Relaxed structures from a DFT study of CoH adsorbed on Co(0001)

They can include metastable forms and reference structures, such as a clean host or a free molecule. Learned potentials proposed many of the starting structures, and made any amorphous part.

A slab (Co65H, net moment 105.6 μB), relaxed in rev-vdW-DF2 with the first 32 atoms held:
66
Lattice="9.913 0 0 -4.9565 8.5849 0 0 0 20" pbc="T T F"
Co 0 1.431 6
Co 2.478 1.431 6
Co 4.957 1.431 6
Co 7.435 1.431 6
Co -1.239 3.577 6
Co 1.239 3.577 6
Co 3.717 3.577 6
Co 6.196 3.577 6
Co -2.478 5.723 6
Co 0 5.723 6
Co 2.478 5.723 6
Co 4.957 5.723 6
Co -3.717 7.87 6
Co -1.239 7.87 6
Co 1.239 7.87 6
Co 3.717 7.87 6
Co 1.239 0.715 8.001
Co 3.717 0.715 8.001
Co 6.196 0.715 8.001
Co 8.674 0.715 8.001
Co 0 2.862 8.001
Co 2.478 2.862 8.001
Co 4.957 2.862 8.001
Co 7.435 2.862 8.001
Co -1.239 5.008 8.001
Co 1.239 5.008 8.001
Co 3.717 5.008 8.001
Co 6.196 5.008 8.001
Co -2.478 7.154 8.001
Co 0 7.154 8.001
Co 2.478 7.154 8.001
Co 4.957 7.154 8.001
Co 0.006 1.435 10.046
Co 2.487 1.433 10.026
Co 4.962 1.427 10.037
Co 7.438 1.435 10.026
Co -1.23 3.567 10.046
Co 1.241 3.566 10.045
Co 3.722 3.576 10.043
Co 6.203 3.577 10.045
Co -2.47 5.717 10.04
Co 0.006 5.718 10.035
Co 2.48 5.717 10.04
Co 4.962 5.721 10.049
Co -3.72 7.859 10.031
Co -1.235 7.867 10.033
Co 1.247 7.867 10.034
Co 3.731 7.86 10.031
Co 1.303 0.679 11.988
Co 3.73 0.71 11.977
Co 6.189 0.711 11.976
Co 8.615 0.678 11.987
Co 2.493 2.86 11.987
Co 4.96 2.859 11.98
Co 7.428 2.86 11.989
Co -1.241 5.016 11.976
Co 1.245 5.015 11.975
Co 3.721 5.014 11.983
Co 6.198 5.013 11.985
Co 2.479 7.15 11.978
Co -2.472 7.15 11.979
Co 0.004 7.154 11.972
Co 4.959 7.165 12.017
Co 0.004 2.909 12.07
Co 0.002 1.304 13.693
H 0.016 2.979 13.707

A slab (Co65H, net moment 105.8 μB), relaxed in rev-vdW-DF2 with the first 32 atoms held:
66
Lattice="9.913 0 0 -4.9565 8.5849 0 0 0 20" pbc="T T F"
Co 0 1.431 6
Co 2.478 1.431 6
Co 4.957 1.431 6
Co 7.435 1.431 6
Co -1.239 3.577 6
Co 1.239 3.577 6
Co 3.717 3.577 6
Co 6.196 3.577 6
Co -2.478 5.723 6
Co 0 5.723 6
Co 2.478 5.723 6
Co 4.957 5.723 6
Co -3.717 7.87 6
Co -1.239 7.87 6
Co 1.239 7.87 6
Co 3.717 7.87 6
Co 1.239 0.715 8.001
Co 3.717 0.715 8.001
Co 6.196 0.715 8.001
Co 8.674 0.715 8.001
Co 0 2.862 8.001
Co 2.478 2.862 8.001
Co 4.957 2.862 8.001
Co 7.435 2.862 8.001
Co -1.239 5.008 8.001
Co 1.239 5.008 8.001
Co 3.717 5.008 8.001
Co 6.196 5.008 8.001
Co -2.478 7.154 8.001
Co 0 7.154 8.001
Co 2.478 7.154 8.001
Co 4.957 7.154 8.001
Co 2.474 1.422 10.031
Co 4.971 1.425 10.025
Co 7.443 1.425 10.044
Co -1.23 3.573 10.044
Co 1.245 3.577 10.039
Co 3.724 3.57 10.035
Co 6.202 3.573 10.038
Co -2.466 5.714 10.025
Co 0.004 5.727 10.047
Co 2.484 5.72 10.035
Co 4.966 5.721 10.035
Co -3.712 7.878 10.031
Co -1.225 7.861 10.048
Co 1.238 7.864 10.047
Co 3.72 7.865 10.039
Co 0.007 1.427 10.05
Co 1.256 0.706 12.021
Co 6.206 0.721 11.989
Co 8.684 0.71 11.984
Co 3.722 0.786 11.987
Co 0.009 2.855 11.984
Co 2.481 2.863 11.979
Co 4.963 2.868 11.976
Co 7.438 2.86 11.98
Co -1.239 4.996 11.988
Co 1.25 4.997 11.976
Co 3.724 5.004 11.974
Co 6.193 4.999 11.976
Co -2.537 7.115 11.987
Co 2.493 7.15 11.976
Co 4.956 7.151 11.979
Co 0.046 7.128 12.075
H 0.096 7.097 13.715
Co -1.352 7.934 13.691

A slab (Co65H, net moment 105.8 μB), relaxed in rev-vdW-DF2 with the first 32 atoms held:
66
Lattice="9.913 0 0 -4.9565 8.5849 0 0 0 20" pbc="T T F"
Co 0 1.431 6
Co 2.478 1.431 6
Co 4.957 1.431 6
Co 7.435 1.431 6
Co -1.239 3.577 6
Co 1.239 3.577 6
Co 3.717 3.577 6
Co 6.196 3.577 6
Co -2.478 5.723 6
Co 0 5.723 6
Co 2.478 5.723 6
Co 4.957 5.723 6
Co -3.717 7.87 6
Co -1.239 7.87 6
Co 1.239 7.87 6
Co 3.717 7.87 6
Co 1.239 0.715 8.001
Co 3.717 0.715 8.001
Co 6.196 0.715 8.001
Co 8.674 0.715 8.001
Co 0 2.862 8.001
Co 2.478 2.862 8.001
Co 4.957 2.862 8.001
Co 7.435 2.862 8.001
Co -1.239 5.008 8.001
Co 1.239 5.008 8.001
Co 3.717 5.008 8.001
Co 6.196 5.008 8.001
Co -2.478 7.154 8.001
Co 0 7.154 8.001
Co 2.478 7.154 8.001
Co 4.957 7.154 8.001
Co 0.007 1.429 10.047
Co 2.483 1.419 10.043
Co 4.962 1.422 10.042
Co 7.441 1.427 10.047
Co -1.234 3.575 10.048
Co 1.247 3.571 10.039
Co 3.722 3.572 10.034
Co 6.198 3.573 10.036
Co -2.467 5.712 10.027
Co -0.001 5.714 10.031
Co 2.48 5.721 10.031
Co 4.963 5.722 10.031
Co -3.717 7.875 10.023
Co 1.246 7.874 10.03
Co 3.721 7.866 10.036
Co -1.236 7.869 10.051
Co 1.248 0.708 11.998
Co 6.211 0.716 12.018
Co 8.678 0.71 11.979
Co 0.007 2.862 11.984
Co 2.476 2.865 11.977
Co 4.963 2.877 11.994
Co 7.445 2.87 11.981
Co -1.239 5.018 12.013
Co 1.249 5.003 11.976
Co 3.719 5.006 11.967
Co 6.189 5 11.969
Co -2.542 7.118 11.984
Co 0.055 7.115 11.998
Co 4.948 7.148 11.974
Co 2.485 7.152 11.972
Co 3.72 0.752 12.063
H 4.952 1.484 13.019
Co -1.278 7.736 13.691

A slab (Co65H, net moment 105.8 μB), relaxed in rev-vdW-DF2 with the first 32 atoms held:
66
Lattice="9.913 0 0 -4.9565 8.5849 0 0 0 20" pbc="T T F"
Co 0 1.431 6
Co 2.478 1.431 6
Co 4.957 1.431 6
Co 7.435 1.431 6
Co -1.239 3.577 6
Co 1.239 3.577 6
Co 3.717 3.577 6
Co 6.196 3.577 6
Co -2.478 5.723 6
Co 0 5.723 6
Co 2.478 5.723 6
Co 4.957 5.723 6
Co -3.717 7.87 6
Co -1.239 7.87 6
Co 1.239 7.87 6
Co 3.717 7.87 6
Co 1.239 0.715 8.001
Co 3.717 0.715 8.001
Co 6.196 0.715 8.001
Co 8.674 0.715 8.001
Co 0 2.862 8.001
Co 2.478 2.862 8.001
Co 4.957 2.862 8.001
Co 7.435 2.862 8.001
Co -1.239 5.008 8.001
Co 1.239 5.008 8.001
Co 3.717 5.008 8.001
Co 6.196 5.008 8.001
Co -2.478 7.154 8.001
Co 0 7.154 8.001
Co 2.478 7.154 8.001
Co 4.957 7.154 8.001
Co 0.004 1.424 10.041
Co 2.486 1.426 10.039
Co 4.967 1.423 10.042
Co 7.444 1.428 10.04
Co -1.234 3.574 10.039
Co 1.247 3.576 10.04
Co 3.725 3.561 10.006
Co 6.2 3.579 10.047
Co -2.478 5.718 10.046
Co 0.006 5.717 10.04
Co 2.484 5.731 10.044
Co 4.965 5.718 10.043
Co -3.7 7.871 10.006
Co -1.227 7.864 10.042
Co 1.252 7.862 10.039
Co 3.714 7.861 10.045
Co 1.245 0.721 11.975
Co 3.72 0.714 11.98
Co 6.199 0.721 11.978
Co 8.68 0.721 11.988
Co 0.002 2.861 11.977
Co 2.476 2.854 11.975
Co 4.959 2.857 11.981
Co 7.433 2.865 11.979
Co 3.717 4.941 11.988
Co -1.243 5.008 11.979
Co 1.237 4.999 11.987
Co 6.188 5.012 12.023
Co -0.003 7.149 11.978
Co -2.474 7.153 11.98
Co 5.014 7.189 11.988
Co 2.452 7.168 12.093
Co 3.88 6.345 13.714
H 2.433 7.182 13.738

A slab (Co65H, net moment 105.9 μB), relaxed in rev-vdW-DF2 with the first 32 atoms held:
66
Lattice="9.913 0 0 -4.9565 8.5849 0 0 0 20" pbc="T T F"
Co 0 1.431 6
Co 2.478 1.431 6
Co 4.957 1.431 6
Co 7.435 1.431 6
Co -1.239 3.577 6
Co 1.239 3.577 6
Co 3.717 3.577 6
Co 6.196 3.577 6
Co -2.478 5.723 6
Co 0 5.723 6
Co 2.478 5.723 6
Co 4.957 5.723 6
Co -3.717 7.87 6
Co -1.239 7.87 6
Co 1.239 7.87 6
Co 3.717 7.87 6
Co 1.239 0.715 8.001
Co 3.717 0.715 8.001
Co 6.196 0.715 8.001
Co 8.674 0.715 8.001
Co 0 2.862 8.001
Co 2.478 2.862 8.001
Co 4.957 2.862 8.001
Co 7.435 2.862 8.001
Co -1.239 5.008 8.001
Co 1.239 5.008 8.001
Co 3.717 5.008 8.001
Co 6.196 5.008 8.001
Co -2.478 7.154 8.001
Co 0 7.154 8.001
Co 2.478 7.154 8.001
Co 4.957 7.154 8.001
Co 0.008 1.428 10.034
Co 2.487 1.434 10.038
Co 4.961 1.428 10.05
Co 7.448 1.44 10.018
Co -1.239 3.577 10.049
Co 1.239 3.577 10.042
Co 3.718 3.569 10.037
Co -2.476 5.722 10.039
Co 0 5.722 10.048
Co 2.485 5.718 10.034
Co 4.962 5.718 10.033
Co -3.71 7.868 10.034
Co 1.238 7.853 10.017
Co 3.721 7.868 10.032
Co 6.198 3.566 10.051
Co -1.228 7.874 10.052
Co 1.234 0.708 11.972
Co 3.679 0.694 12.049
Co 6.284 0.664 11.955
Co 8.69 0.711 11.976
Co -0.005 2.859 11.98
Co 2.453 2.876 12
Co 4.955 2.91 12.045
Co 7.431 2.851 12.012
Co -1.243 5.01 11.986
Co 1.239 5.013 11.98
Co 3.721 5.018 11.972
Co 6.197 5.011 11.979
Co 2.49 7.143 11.975
Co -2.479 7.153 11.979
Co 0.007 7.16 12.009
Co 4.96 7.153 11.971
H 3.671 2.177 13.1
Co 5.147 1.332 13.706

A slab (Co65H, net moment 105.7 μB), relaxed in rev-vdW-DF2 with the first 32 atoms held:
66
Lattice="9.913 0 0 -4.9565 8.5849 0 0 0 20" pbc="T T F"
Co 0 1.431 6
Co 2.478 1.431 6
Co 4.957 1.431 6
Co 7.435 1.431 6
Co -1.239 3.577 6
Co 1.239 3.577 6
Co 3.717 3.577 6
Co 6.196 3.577 6
Co -2.478 5.723 6
Co 0 5.723 6
Co 2.478 5.723 6
Co 4.957 5.723 6
Co -3.717 7.87 6
Co -1.239 7.87 6
Co 1.239 7.87 6
Co 3.717 7.87 6
Co 1.239 0.715 8.001
Co 3.717 0.715 8.001
Co 6.196 0.715 8.001
Co 8.674 0.715 8.001
Co 0 2.862 8.001
Co 2.478 2.862 8.001
Co 4.957 2.862 8.001
Co 7.435 2.862 8.001
Co -1.239 5.008 8.001
Co 1.239 5.008 8.001
Co 3.717 5.008 8.001
Co 6.196 5.008 8.001
Co -2.478 7.154 8.001
Co 0 7.154 8.001
Co 2.478 7.154 8.001
Co 4.957 7.154 8.001
Co 0.005 1.425 10.049
Co 4.961 1.425 10.038
Co -1.25 3.573 10.018
Co 1.26 3.573 10.017
Co 3.722 3.568 10.048
Co 6.2 3.567 10.05
Co -2.474 5.722 10.033
Co 0.006 5.716 10.032
Co 2.485 5.722 10.034
Co 4.962 5.714 10.041
Co -3.718 7.865 10.039
Co -1.236 7.866 10.032
Co 1.247 7.867 10.034
Co 3.729 7.866 10.038
Co 2.475 1.427 10.052
Co 7.448 1.428 10.053
Co 1.279 0.687 12.048
Co 3.722 0.71 11.979
Co 6.195 0.711 11.98
Co 8.636 0.685 12.048
Co 2.472 2.86 12.009
Co 4.959 2.852 11.986
Co 7.448 2.859 12.012
Co 0.005 2.96 11.954
Co -1.242 5.019 11.974
Co 1.247 5.019 11.974
Co 3.714 5 11.979
Co 6.204 5 11.978
Co -2.465 7.147 11.972
Co 2.472 7.147 11.972
Co 4.958 7.117 12
Co 0.003 7.153 11.971
H 4.968 8.525 13.094
Co -0.006 1.645 13.705
